Orthorhombic La3CP from first principles

La3CP was built from Sc3CP (Cmcm; itself a constructed crystal) by replacing Sc by La.

r2SCAN: meta-GGA DFT (our DFT code), gave the structure
HSE12: hybrid DFT (our DFT code), relaxed for itself
PBEsol: plane-wave DFT (our DFT code), relaxed for itself

Computing times, on virtual CPUs of a shared AMD EPYC server
Method | k-points | One run
r2SCAN (our DFT code) | 9×9×4 | 2.4 min on 1 CPU
PBEsol (our DFT code) | 9×9×4 | 1.9 min on 1 CPU
r2SCAN+SOC (our DFT code) | 9×9×4 | 2.5 min on 4 CPUs
r2SCAN-L (VASP) | 9×9×4 | not given
HSE12 (our DFT code) | 9×9×4 | 96 s on 12 CPUs
One run is the wall time to compute the 10-atom cell from scratch, at fixed geometry with those k-points, plus any analysis of its bands, orbitals and charges, which differs between methods.

The formation energy's elemental references include diamond-cubic C and orthorhombic P. HSE12 tends to make a metal's bands too wide and its moments too large, so a GGA is often nearer to measurement. HSE12 is a refit of the screened hybrid HSE06, with more exact exchange. The density of states is a broadened average over interpolated bands, and can be 20% or more from the value at the Fermi level itself.

The crystal is orthorhombic (Cmcm). Its primitive cell in extended XYZ format, in Å:
10
Lattice="2.0066 -6.0204 0 2.0066 6.0204 0 0 0 10.2752" pbc="T T T"
C 0 0 0
C 0 0 5.138
P 2.007 3.088 2.569
P 2.007 -3.088 7.706
La 2.007 -5.299 2.569
La 2.007 5.299 7.706
La 2.007 -1.659 0.511
La 2.007 1.659 9.764
La 2.007 1.659 5.649
La 2.007 -1.659 4.627

Property | Method and value
Formation energy (eV/atom) | r2SCAN gives −0.777, PBEsol gives −0.630
Volume per atom (Å³) | r2SCAN gives 24.83, HSE12 gives 24.99, PBEsol gives 23.44
Bulk modulus (GPa) | r2SCAN gives 58, PBEsol gives 66
Density of states at E_F (states/eV per atom) | r2SCAN gives 0.86, HSE12 gives 0.62, PBEsol gives 0.88
Shear modulus (GPa) | r2SCAN gives 32, PBEsol gives 35
Debye temperature from elasticity (K) | r2SCAN gives 260, PBEsol gives 268

It has no band gap in r2SCAN, and the states at the Fermi level are mainly La d. It has none in HSE12 either.

At 0 K, PBEsol finds no imaginary vibration at the zone centre.